Relaxed surfaces of SnB4O7 (P2/c)

Miller indices refer to the conventional cell with roughly a = 15.6 Å, b = 6.5 Å, c = 6.0 Å, beta = 91.7°. A slab's termination, or an adsorbate's site, needn't be the most stable one. Unless it was free, the lattice is the bulk crystal's, which may come from another functional.

A (001) slab (32 B, 56 O and 8 Sn atoms), relaxed in r2SCAN:
96
Lattice="6.5546 0 0 0 15.6666 0 0 0 25.06" pbc="T T F"
O 0.743 10.485 7.209
O 4.482 3.056 7.44
O 2.668 9.174 7.448
O 5.041 11.085 7.381
O 6.042 1.265 7.47
B 2.106 10.37 7.487
B 6.381 11.407 7.544
B 5.773 2.557 7.592
B 4.191 4.356 7.732
O 2.893 4.767 7.736
O 2.752 11.568 7.817
O 0.234 3.478 7.923
B 4.052 11.916 7.87
O 5.206 5.248 8.013
B 6.509 4.804 8.107
O 0.142 12.63 8.098
Sn 4.316 8.204 8.182
Sn 1.049 0.273 8.34
B 2.261 5.782 8.421
O 0.879 5.733 8.469
O 4.393 13.114 8.466
B 5.716 13.48 8.589
O 2.901 6.781 9.071
O 6.096 14.64 9.171
O 0.414 1.201 10.233
O 3.746 9.069 10.152
O 5.739 10.253 10.362
B 4.364 10.205 10.533
B 0.758 2.454 10.603
O 1.443 10.836 10.554
O 2.08 2.836 10.662
B 0.116 11.179 10.694
O 6.319 3.365 10.927
B 2.416 4.109 11.045
O 3.721 4.471 11.031
Sn 2.112 7.833 11.022
O 3.729 11.338 10.996
B 2.424 11.717 10.96
Sn 5.347 0.016 11.115
O 6.335 12.412 11.182
B 0.09 4.65 11.28
O 1.42 5.011 11.375
O 2.089 12.968 11.411
B 4.334 5.623 11.497
B 0.763 13.336 11.532
O 5.724 5.598 11.566
O 3.692 6.707 11.953
O 0.387 14.542 11.993
O 6.168 1.125 13.067
O 2.862 8.96 13.107
B 5.792 2.33 13.528
O 0.831 10.068 13.494
O 4.465 2.699 13.649
B 2.221 10.043 13.563
O 5.134 10.656 13.685
B 6.465 11.017 13.78
O 0.219 3.254 13.878
Sn 1.208 15.651 13.945
Sn 4.443 7.833 14.038
O 2.834 11.196 14.029
B 4.138 11.558 14.015
B 4.13 3.95 14.1
O 2.826 4.329 14.064
O 0.235 12.301 14.133
B 6.439 4.487 14.366
O 4.475 12.831 14.398
O 5.112 4.831 14.506
B 2.191 5.462 14.527
B 5.797 13.213 14.457
O 0.816 5.414 14.698
O 6.141 14.466 14.827
O 2.809 6.597 14.908
O 0.458 1.027 15.889
O 3.654 8.885 15.989
B 0.839 2.187 16.471
O 2.162 2.553 16.594
B 4.294 9.885 16.639
O 5.675 9.934 16.591
Sn 5.506 15.394 16.72
Sn 2.239 7.462 16.878
O 6.413 3.037 16.962
O 1.348 10.419 17.047
B 0.046 10.863 16.953
O 6.32 12.188 17.137
B 2.502 3.75 17.19
O 3.803 4.099 17.243
O 3.662 10.9 17.324
B 2.364 11.311 17.328
B 0.174 4.259 17.516
B 0.781 13.109 17.468
B 4.449 5.296 17.573
O 3.886 6.493 17.612
O 2.072 12.611 17.62
O 0.513 14.401 17.59
O 1.513 4.582 17.679
O 5.812 5.182 17.851

A (20-1) slab (48 B, 84 O and 12 Sn atoms), relaxed in r2SCAN:
144
Lattice="6.5546 0 0 0 19.3372 0 0 0 28.2219" pbc="T T F"
O 5.158 4.522 7.1
O 0.823 5.211 7.213
O 2.844 4.001 7.287
B 2.215 5.232 7.298
B 4.146 3.67 7.467
B 6.448 4.265 7.487
O 2.831 6.405 7.458
O 4.277 15.052 7.692
B 5.584 15.512 7.835
B 3.967 13.735 7.924
O 5.888 16.815 7.87
O 4.454 2.447 8.032
O 0.028 14.543 8.014
Sn 1.901 8.162 8.059
O 4.97 12.795 8.051
B 6.297 13.2 8.098
O 2.672 13.387 8.077
O 0.184 3.124 8.203
O 0.654 12.224 8.297
B 5.746 2.183 8.447
B 2.029 12.23 8.51
Sn 4.983 18.255 9.039
O 6.064 1.038 9.088
O 2.599 11.162 9.072
O 3.534 8.336 9.329
O 5.585 7.194 9.596
B 4.197 7.221 9.685
O 1.278 6.646 9.89
B 6.485 6.276 10.008
O 0.341 18.167 10.053
O 2.094 16.522 10.2
O 3.591 6.11 10.254
Sn 4.224 10.71 10.279
B 0.777 16.911 10.27
B 2.287 5.783 10.362
O 6.174 5.058 10.52
B 2.441 15.236 10.54
Sn 1.095 0.909 10.58
O 6.367 15.983 10.649
O 3.759 14.953 10.72
O 1.464 14.294 10.786
B 0.135 14.66 10.798
O 1.926 4.575 10.876
B 0.602 4.174 10.962
O 5.755 13.709 11.02
B 4.372 13.767 11.098
O 0.254 2.975 11.447
O 3.716 12.649 11.447
O 2.814 10.182 11.902
O 6.163 0.559 12.132
O 0.788 9.004 12.153
B 2.179 9.036 12.188
O 5.095 8.42 12.377
B 6.423 8.069 12.489
O 4.486 18.238 12.497
B 5.805 18.659 12.528
O 2.795 7.863 12.608
B 4.107 7.552 12.786
O 0.192 6.799 12.906
Sn 2.124 12.258 12.889
Sn 5.37 2.589 13.009
B 4.134 17.01 13.009
O 0.219 17.774 12.99
O 2.822 16.724 13.196
O 4.441 6.329 13.317
B 6.451 16.478 13.307
B 5.76 5.923 13.363
O 5.119 16.117 13.381
O 0.82 15.529 13.581
B 2.211 15.542 13.599
O 6.126 4.703 13.809
O 2.86 14.41 13.892
O 3.695 11.904 14.33
O 0.428 2.273 14.413
B 4.344 10.771 14.623
O 5.735 10.785 14.641
O 1.436 10.197 14.841
O 2.114 0.647 14.905
B 0.795 1.053 14.859
B 0.103 9.835 14.914
O 3.732 9.589 15.026
Sn 1.184 4.387 15.213
O 6.336 8.54 15.232
B 2.421 9.304 15.213
O 6.362 0.178 15.316
Sn 4.431 14.056 15.333
B 2.448 18.762 15.436
O 3.76 18.451 15.614
B 0.75 7.655 15.694
O 2.069 8.076 15.725
B 0.132 18.245 15.733
O 1.459 17.893 15.845
B 4.375 17.277 16.034
O 0.392 6.417 16.09
O 5.767 17.31 16.069
O 3.741 16.132 16.32
O 6.3 4.002 16.775
O 2.838 13.665 16.775
B 2.183 12.547 17.124
O 0.799 12.605 17.202
O 4.628 2.401 17.346
B 5.952 2.803 17.26
B 6.42 11.654 17.424
O 5.09 12.02 17.436
O 2.796 11.361 17.502
Sn 5.46 6.068 17.642
O 0.188 10.33 17.573
O 0.381 1.919 17.702
B 4.114 11.078 17.682
B 4.268 1.193 17.86
Sn 2.331 15.604 17.943
O 2.963 0.866 17.968
B 5.778 9.403 17.952
O 4.461 9.792 18.021
B 0.07 0.7 18.214
O 6.213 8.147 18.169
O 5.277 0.331 18.332
B 2.358 19.092 18.537
O 0.97 19.12 18.626
O 3.021 17.978 18.893
O 0.49 5.939 19.133
Sn 1.572 8.058 19.183
O 3.955 15.152 19.15
B 4.525 14.084 19.712
B 0.809 4.794 19.775
O 5.901 14.09 19.925
O 6.371 3.852 20.019
O 3.883 12.927 20.144
B 0.258 13.114 20.124
O 2.101 4.529 20.19
O 6.526 11.77 20.208
O 1.585 13.518 20.171
Sn 4.653 18.151 20.163
B 2.587 12.579 20.298
O 0.667 9.499 20.352
B 0.971 10.802 20.387
O 2.277 11.262 20.53
B 0.106 2.712 20.735
O 3.724 0.571 20.764
B 2.409 3.306 20.755
B 4.339 1.745 20.924
O 3.711 2.976 20.935
O 5.732 1.765 21.009
O 1.397 2.455 21.122

A (010) slab (32 B, 56 O and 8 Sn atoms), relaxed in r2SCAN with the first 36 atoms held:
96
Lattice="5.9442 0 0 -5.4038 15.6573 0 0 0 26.5045" pbc="T T F"
B 5.025 2.366 10.757
O 1.134 5.545 10.776
O 2.378 10.113 10.776
B -1.513 13.291 10.757
Sn 1.486 0 11.109
O 4.235 4.933 11.425
O -0.722 10.725 11.425
O 4.829 2.717 12.078
Sn -1.216 7.829 12.115
O -1.316 12.94 12.078
B 1.171 5.557 12.166
B 2.342 10.1 12.166
B 4.487 4.002 12.413
B -0.974 11.655 12.413
O 1.502 4.359 12.781
O 0.8 6.675 12.81
O 2.713 8.982 12.81
O 2.01 11.298 12.781
O -1.47 4.359 13.723
O -2.173 6.675 13.695
O -0.259 8.982 13.695
O -0.962 11.298 13.723
B 1.515 4.002 14.091
B -3.946 11.655 14.091
B -1.801 5.557 14.338
B -0.63 10.1 14.338
O 1.857 2.717 14.427
Sn 1.756 7.829 14.39
O -4.289 12.94 14.427
O 1.262 4.933 15.079
O -3.694 10.725 15.079
Sn 4.458 0 15.396
B 2.053 2.366 15.748
O -1.838 5.545 15.729
O -0.594 10.113 15.729
B -4.485 13.291 15.748
O 3.285 6.326 7.065
O 0.228 9.331 7.065
O -1.042 4.436 7.257
O -1.39 11.222 7.257
B 3.992 5.428 7.746
B -0.48 10.23 7.746
B 0.113 4.024 7.874
Sn 1.756 7.829 7.898
B -2.545 11.633 7.874
O 0.702 2.75 7.953
O -3.133 12.907 7.953
O 0.788 5.047 8.557
O -3.22 10.61 8.557
Sn 4.458 0 8.811
B 1.556 2.393 9.028
B -3.988 13.264 9.028
O 3.819 5.423 9.166
O -0.307 10.234 9.166
O 2.135 1.2 9.315
O -4.567 14.457 9.315
O 4.707 3.297 9.783
B 1.289 4.66 9.779
B -3.72 10.997 9.779
O -1.195 12.36 9.783
O 1.761 3.401 9.986
O -4.192 12.257 9.986
B 4.235 4.551 10.1
B -0.722 11.106 10.1
O 5.406 1.116 10.404
O -1.893 14.541 10.404
O 2.434 1.116 16.1
O -4.865 14.541 16.1
B 1.263 4.551 16.404
B -3.694 11.106 16.404
O 4.733 3.401 16.519
O -1.22 12.257 16.519
O 1.735 3.297 16.721
B 4.261 4.66 16.725
B -0.748 10.997 16.725
O -4.167 12.36 16.721
O 5.107 1.2 17.189
O -1.594 14.457 17.189
O 0.847 5.423 17.338
O -3.279 10.234 17.338
B 4.528 2.393 17.476
B -1.016 13.264 17.476
Sn 1.486 0 17.693
O 3.76 5.047 17.947
O -0.248 10.61 17.947
O 3.674 2.75 18.551
B 3.085 4.024 18.63
Sn -1.216 7.829 18.606
B 0.427 11.633 18.63
O -0.161 12.907 18.551
B 1.02 5.428 18.758
B -3.452 10.23 18.758
O 1.931 4.436 19.247
O 1.582 11.222 19.247
O 0.313 6.326 19.439
O -2.744 9.331 19.439

A (011) slab (48 B, 84 O and 12 Sn atoms), relaxed in r2SCAN with the first 82 atoms held:
144
Lattice="8.8485 0 0 0.363 15.6624 0 0 0 30.5173" pbc="T T F"
O 1.96 1.176 11.543
O 5.426 11.341 11.542
O 1.084 3.367 11.645
B 1.499 11.099 11.867
O 0.974 12.359 11.996
B 1.959 2.391 12.123
B 1.039 4.616 12.209
O 4.634 6.695 12.339
B 6.388 11.675 12.44
O 6.542 2.731 12.541
B 6.063 4.015 12.602
O 2.586 10.739 12.64
Sn 6.447 7.84 12.721
B 1.56 13.301 12.842
O 7.289 10.732 12.893
O 1.014 14.529 12.928
O 6.406 12.947 12.951
O 8.198 1.134 13.188
O 2.805 2.715 13.164
O 1.922 4.93 13.223
B 7.652 2.362 13.274
Sn 2.765 7.823 13.394
O 6.626 4.924 13.476
B 3.148 11.648 13.513
O 2.67 12.932 13.575
B 2.823 3.987 13.676
O 4.578 8.967 13.776
B 8.173 11.046 13.907
B 7.253 13.271 13.993
O 8.237 3.303 14.12
B 7.713 4.564 14.248
O 9.043 10.084 14.294
O 4.127 11.268 14.375
B 4.806 10.066 14.512
O 8.128 12.296 14.47
O 3.786 4.322 14.574
O 7.252 14.487 14.572
Sn 9.053 15.615 14.92
O 8.207 5.494 15.098
O 3.292 6.624 15.134
B 4.019 5.503 15.263
B 1.2 10.047 15.254
O 1.926 8.926 15.383
O 5.86 10.056 15.419
Sn 5.377 15.597 15.598
O 6.815 1.063 15.945
O 1.433 11.228 15.944
O 5.939 3.254 16.047
B 0.413 5.484 16.005
O 1.092 4.281 16.142
O 5.024 5.465 16.224
B 6.354 10.986 16.269
O 5.83 12.247 16.398
B 6.814 2.279 16.525
B 5.894 4.503 16.611
O 0.641 6.583 16.741
B 2.395 11.562 16.841
O 2.548 2.618 16.943
B 2.07 3.902 17.004
O 7.441 10.626 17.041
Sn 2.454 7.727 17.123
B 6.415 13.188 17.244
O 3.296 10.62 17.294
O 5.869 14.416 17.33
O 2.413 12.835 17.353
O 4.205 1.021 17.589
O 7.661 2.602 17.566
O 6.778 4.818 17.625
B 3.659 2.249 17.675
Sn 7.62 7.71 17.796
O 2.633 4.811 17.878
B 8.004 11.535 17.915
O 7.525 12.819 17.976
B 7.679 3.875 18.078
O 0.585 8.854 18.178
B 4.18 10.934 18.308
B 3.26 13.159 18.394
O 4.244 3.191 18.521
B 3.72 4.451 18.65
O 4.135 12.183 18.872
O 8.641 4.209 18.976
O 3.259 14.374 18.974
O 0.233 6.041 7.431
O 1.138 3.794 7.783
B 0.802 5.083 8.079
Sn 7.718 7.497 8.283
B 2.011 3.029 8.549
O 2.032 1.708 8.619
O 2.526 10.849 8.564
B 1.323 11.502 8.74
O 9.059 10.74 8.897
O 1.313 12.862 8.945
O 2.926 3.788 9.336
B 3.593 11.291 9.315
B 2.431 13.408 9.545
O 1.198 5.408 9.553
O 4.527 10.366 9.642
O 8.955 8.457 9.667
O 3.558 12.618 9.746
Sn 3.331 0.657 9.873
B 2.531 4.923 9.93
O 7.714 6.07 9.857
B 0.41 9.733 9.853
O 2.359 14.685 10.016
B 8.853 5.76 10.393
O 3.223 5.64 10.817
B 5.305 10.17 10.779
O 5.838 8.986 11.079
O 1.01 10.144 11.056
Sn 0.477 15.655 11.193
B 4.366 5.588 11.639
O 0.234 5.58 11.732
O 5.043 4.384 11.758
O 4.984 9.97 18.785
O 9.024 11.166 18.76
B 0.852 9.962 18.878
Sn 5.105 15.557 19.324
O 8.229 6.564 19.439
O 4.208 5.406 19.461
B 8.762 5.38 19.738
O 1.995 9.91 19.7
B 5.214 9.79 20.124
O 2.859 0.865 20.501
B 2.688 10.626 20.588
Sn 1.887 14.892 20.644
B 4.809 5.817 20.664
O 6.353 9.48 20.66
O 1.661 2.932 20.771
O 0.691 5.183 20.876
O 5.112 7.093 20.85
B 2.788 2.142 20.972
O 4.02 10.142 20.965
B 1.625 4.259 21.202
O 2.292 11.762 21.182
O 3.905 2.688 21.572
O 5.008 4.81 21.62
B 3.895 4.048 21.777
O 3.187 13.842 21.898
O 2.693 4.701 21.953
B 3.207 12.521 21.969
Sn 6.349 8.052 22.234
B 4.417 10.467 22.438
O 4.081 11.756 22.734
O 4.986 9.509 23.086

A (011) slab (80 B, 140 O and 20 Sn atoms), relaxed in r2SCAN with the first 88 atoms held:
240
Lattice="8.8485 0 0 0.363 15.6624 0 0 0 39.3208" pbc="T T F"
O 6.815 1.063 15.945
O 1.433 11.228 15.944
O 5.939 3.254 16.047
B 0.413 5.484 16.005
O 1.092 4.281 16.142
O 5.024 5.465 16.224
B 6.354 10.986 16.269
O 5.83 12.247 16.398
B 6.814 2.279 16.525
B 5.894 4.503 16.611
O 0.641 6.583 16.741
B 2.395 11.562 16.841
O 2.548 2.618 16.943
B 2.07 3.902 17.004
O 7.441 10.626 17.041
Sn 2.454 7.727 17.123
B 6.415 13.188 17.244
O 3.296 10.62 17.294
O 5.869 14.416 17.33
O 2.413 12.835 17.353
O 4.205 1.021 17.589
O 7.661 2.602 17.566
O 6.778 4.818 17.625
B 3.659 2.249 17.675
Sn 7.62 7.71 17.796
O 2.633 4.811 17.878
B 8.004 11.535 17.915
O 7.525 12.819 17.976
B 7.679 3.875 18.078
O 0.585 8.854 18.178
B 4.18 10.934 18.308
B 3.26 13.159 18.394
O 4.244 3.191 18.521
B 3.72 4.451 18.65
O 5.05 9.972 18.695
O 8.982 11.156 18.777
B 0.812 9.954 18.914
O 4.135 12.183 18.872
O 8.641 4.209 18.976
O 3.259 14.374 18.974
Sn 5.06 15.502 19.321
O 4.214 5.382 19.5
O 8.148 6.511 19.536
B 8.874 5.39 19.665
B 6.055 9.935 19.656
O 6.781 8.813 19.785
O 1.867 9.943 19.821
Sn 1.384 15.485 19.999
O 2.822 0.951 20.347
O 6.288 11.116 20.345
O 1.946 3.141 20.449
B 5.268 5.371 20.407
O 5.947 4.169 20.544
O 1.031 5.353 20.625
B 2.361 10.874 20.671
O 1.836 12.134 20.799
B 2.821 2.166 20.926
B 1.901 4.391 21.012
O 5.496 6.47 21.143
B 7.25 11.45 21.243
O 7.404 2.506 21.344
B 6.926 3.79 21.406
O 3.448 10.514 21.443
Sn 7.309 7.615 21.525
B 2.422 13.076 21.645
O 8.152 10.507 21.696
O 1.876 14.304 21.732
O 7.269 12.722 21.755
O 0.212 0.909 21.991
O 3.667 2.49 21.968
O 2.785 4.705 22.026
B 8.514 2.137 22.077
Sn 3.627 7.598 22.198
O 7.488 4.699 22.279
B 4.01 11.423 22.317
O 3.532 12.706 22.378
B 3.686 3.762 22.479
O 5.44 8.742 22.58
B 9.035 10.821 22.71
B 8.115 13.046 22.796
O 0.251 3.078 22.923
B 8.575 4.339 23.052
O 1.057 9.859 23.097
O 4.989 11.043 23.179
B 5.668 9.841 23.316
O 8.99 12.071 23.274
O 4.648 4.096 23.377
O 8.114 14.261 23.376
O 8.819 5.915 7.555
O 1.038 3.751 7.872
B 0.636 5.012 8.192
Sn 7.484 7.358 8.407
O 2.5 10.918 8.546
B 1.969 3.029 8.605
O 2.042 1.71 8.661
B 1.278 11.529 8.742
O 9.045 10.733 8.928
O 1.226 12.894 8.908
B 3.604 11.461 9.164
O 2.869 3.822 9.371
O 4.624 10.625 9.449
B 2.35 13.502 9.428
O 8.891 8.395 9.517
O 3.542 12.797 9.537
O 1.08 5.368 9.637
B 0.412 9.636 9.771
Sn 3.313 0.664 9.93
O 2.253 14.763 9.92
B 2.429 4.927 9.987
O 7.632 6.062 10.102
B 8.802 5.734 10.562
B 5.345 10.371 10.603
O 3.097 5.66 10.883
O 5.738 9.137 10.905
O 1.107 9.902 10.969
Sn 0.417 15.648 11.108
O 5.57 11.506 11.398
O 1.92 1.134 11.593
B 4.29 5.645 11.631
O 1.087 3.34 11.742
O 4.991 4.458 11.715
B 1.552 10.9 11.742
O 0.987 12.162 11.819
O 0.286 5.558 11.878
B 1.927 2.333 12.217
O 4.58 6.765 12.298
O 6.581 2.847 12.37
B 1.075 4.571 12.357
B 6.445 11.754 12.381
B 6.048 4.109 12.514
O 2.66 10.643 12.542
Sn 6.332 8.054 12.557
B 1.491 13.158 12.669
O 0.9 14.369 12.729
O 7.295 10.769 12.873
O 6.469 13.01 12.945
O 8.104 1.155 13.133
B 7.614 2.413 13.181
O 2.772 2.626 13.267
O 1.887 4.837 13.414
Sn 2.752 7.828 13.386
B 3.142 11.59 13.419
O 6.576 4.968 13.459
O 2.593 12.844 13.451
B 2.81 3.893 13.803
O 4.624 8.965 13.755
B 8.195 11.061 13.88
B 7.297 13.29 14.002
O 8.177 3.324 14.078
B 7.664 4.595 14.225
O 9.061 10.092 14.269
O 4.121 11.265 14.316
B 4.824 10.084 14.482
O 8.172 12.307 14.456
O 3.798 4.254 14.648
O 7.267 14.487 14.629
Sn 8.638 0.029 14.888
O 8.193 5.49 15.101
O 3.29 6.594 15.117
B 1.206 10.053 15.245
B 4.017 5.479 15.275
O 1.933 8.931 15.384
O 5.861 10.071 15.405
Sn 5.369 15.582 15.598
Sn 1.075 15.405 23.723
O 0.22 5.254 23.916
O 4.147 6.394 23.937
B 2.064 9.846 24.046
B 4.875 5.272 24.076
O 2.79 8.731 24.203
O 6.736 9.835 24.22
Sn 6.291 15.296 24.433
O 7.662 0.838 24.692
O 2.283 11.071 24.673
B 1.257 5.241 24.839
O 6.757 3.018 24.864
O 1.96 4.06 25.005
O 5.868 5.233 25.052
B 7.265 10.73 25.096
O 6.752 12 25.243
B 7.632 2.035 25.319
B 6.734 4.263 25.44
B 3.271 11.432 25.518
O 1.457 6.36 25.565
O 3.488 2.481 25.87
B 2.939 3.735 25.902
Sn 3.329 7.497 25.935
O 8.353 10.357 25.862
O 4.193 10.488 25.907
O 3.309 12.699 26.054
B 7.316 12.911 26.139
O 6.825 14.169 26.188
O 8.46 2.315 26.375
O 7.634 4.556 26.447
O 5.181 0.956 26.592
B 4.59 2.167 26.652
O 3.42 4.682 26.779
Sn 8.597 7.271 26.764
B 8.881 11.216 26.807
B 8.484 3.571 26.939
O 1.501 8.56 27.023
B 5.006 10.753 26.963
O 8.348 12.478 26.951
B 4.154 12.992 27.104
O 5.795 9.767 27.442
O 5.094 3.163 27.502
B 4.529 4.425 27.579
O 1.09 10.867 27.606
O 4.994 11.985 27.578
B 1.79 9.68 27.69
O 4.161 14.191 27.728
O 0.511 3.819 27.923
Sn 6.027 15.34 28.212
O 4.974 5.423 28.352
O 0.343 6.188 28.415
O 2.984 9.665 28.438
B 0.736 4.953 28.717
B 6.127 9.59 28.759
O 7.297 9.263 29.218
B 3.652 10.398 29.334
O 3.828 0.562 29.401
Sn 2.768 14.661 29.391
B 5.669 5.688 29.55
O 5.001 9.957 29.684
O 2.539 2.528 29.784
O 6.038 6.93 29.804
B 3.73 1.823 29.893
O 1.456 4.7 29.872
O 3.211 11.503 29.95
B 2.476 3.864 30.157
O 4.855 2.431 30.412
O 5.884 4.592 30.393
B 4.803 3.796 30.579
B 4.112 12.296 30.716
O 4.038 13.614 30.66
O 3.581 4.407 30.775
Sn 7.445 7.966 30.914
B 5.445 10.313 31.129
O 5.043 11.574 31.449
O 6.111 9.41 31.766

A (101) slab (48 B, 84 O and 12 Sn atoms), relaxed in r2SCAN with the first 86 atoms held:
144
Lattice="6.5546 0 0 0 16.947 0 0 0 34.3862" pbc="T T F"
O 4.452 13.726 12.377
O 6.14 0.854 12.609
O 3.72 9.337 12.632
B 4.364 5.582 12.746
B 5.773 13.975 12.693
O 5.754 5.557 12.775
Sn 2.14 7.905 13.074
Sn 1.134 16.378 13.074
B 4.364 10.228 13.402
O 5.754 10.253 13.374
B 5.773 1.835 13.456
O 3.72 6.473 13.517
O 6.14 14.955 13.539
O 1.45 10.769 13.726
O 4.452 2.083 13.771
O 0.204 2.642 14.023
B 0.12 11.026 13.996
O 3.748 11.208 14.167
B 2.438 11.533 14.315
B 4.117 3.14 14.579
O 2.806 3.465 14.727
B 6.434 3.647 14.898
O 6.351 12.031 14.871
O 2.103 12.589 15.123
O 5.104 3.903 15.168
O 2.835 8.2 15.378
B 0.782 12.838 15.439
O 0.414 16.664 15.355
O 0.801 4.419 15.521
B 2.191 4.445 15.492
Sn 4.415 6.768 15.82
Sn 5.421 15.241 15.82
O 0.801 9.116 16.119
B 2.191 9.09 16.148
B 0.782 0.698 16.202
O 2.835 5.336 16.263
O 0.414 13.818 16.285
O 2.103 0.946 16.517
O 5.104 9.632 16.472
B 6.434 9.888 16.742
O 6.351 1.505 16.769
O 2.806 10.071 16.913
B 4.117 10.396 17.061
B 2.438 2.002 17.325
O 3.748 2.328 17.473
B 0.12 2.51 17.644
O 0.204 10.893 17.617
O 1.45 2.766 17.914
O 4.452 11.452 17.869
O 3.72 7.062 18.124
O 6.14 15.527 18.101
B 4.364 3.308 18.238
B 5.773 11.701 18.185
O 5.754 3.282 18.267
Sn 2.14 5.63 18.566
Sn 1.134 14.104 18.566
B 4.364 7.953 18.894
O 5.754 7.979 18.865
B 5.773 16.507 18.948
O 3.72 4.198 19.008
O 6.14 12.681 19.031
O 1.45 8.495 19.218
O 4.452 16.756 19.263
O 0.204 0.367 19.515
B 0.12 8.751 19.488
O 3.748 8.933 19.659
B 2.438 9.258 19.807
B 4.117 0.865 20.071
O 2.806 1.19 20.219
B 6.434 1.372 20.39
O 6.351 9.756 20.363
O 2.103 10.315 20.615
O 5.104 1.629 20.66
O 0.414 14.39 20.847
O 2.835 5.925 20.869
B 0.782 10.563 20.93
O 0.801 2.145 21.013
B 2.191 2.17 20.984
Sn 4.415 4.493 21.312
Sn 5.421 12.967 21.312
O 0.801 6.841 21.611
B 2.191 6.816 21.64
B 0.782 15.37 21.693
O 2.835 3.061 21.754
O 0.414 11.544 21.777
O 2.103 15.619 22.009
O 3.765 12.182 6.651
Sn 2.077 11.242 7.268
O 5.794 13.169 7.295
B 4.402 13.107 7.36
O 1.484 13.568 7.774
B 0.132 13.843 8.035
O 3.791 14.075 8.162
B 2.498 14.234 8.488
O 6.388 14.74 9.016
O 2.821 11.389 9.162
O 2.139 15.052 9.525
B 0.812 15.3 9.831
O 0.461 1.853 10.023
O 0.793 11.709 10.296
B 2.182 11.798 10.259
Sn 5.45 0.635 10.53
B 0.785 2.951 10.691
O 5.101 12.06 10.805
O 0.418 16.08 10.849
O 2.11 3.343 10.872
B 6.419 12.319 11.072
O 6.344 3.748 11.287
O 2.805 12.434 11.316
B 4.117 12.732 11.482
B 2.433 4.391 11.681
O 3.743 4.685 11.898
B 0.106 4.81 12.081
O 0.202 13.223 12.056
O 1.434 5.16 12.255
O 5.12 7.238 22.131
B 6.449 7.588 22.305
O 6.353 16.122 22.331
O 2.811 7.713 22.488
B 4.122 8.007 22.705
B 2.438 16.613 22.904
O 0.211 8.65 23.099
O 3.75 16.911 23.07
B 0.136 0.079 23.315
O 4.445 9.055 23.514
O 6.136 13.265 23.537
O 1.453 0.338 23.582
B 5.769 9.447 23.695
Sn 1.104 11.763 23.856
B 4.373 0.6 24.127
O 5.762 0.689 24.091
O 6.094 10.546 24.363
B 5.742 14.045 24.555
O 4.416 14.293 24.861
O 3.734 1.009 25.225
O 0.167 14.605 25.371
B 4.056 15.111 25.898
O 2.764 15.27 26.224
B 6.423 15.502 26.351
O 5.071 15.777 26.613
B 2.153 16.238 27.026
Sn 4.477 1.156 27.118
O 0.76 16.176 27.091
O 2.789 0.216 27.735
